Relaxed crystal structures

CoB (P63/mmc), relaxed in r2SCAN:
{"group": "P6_3/mmc", "cell": {"a": 3.132, "c": 3.767}, "sites": [["B", "2a", 0, 0, 0], ["Co", "2c", "1/3", "2/3", 0.25]]}
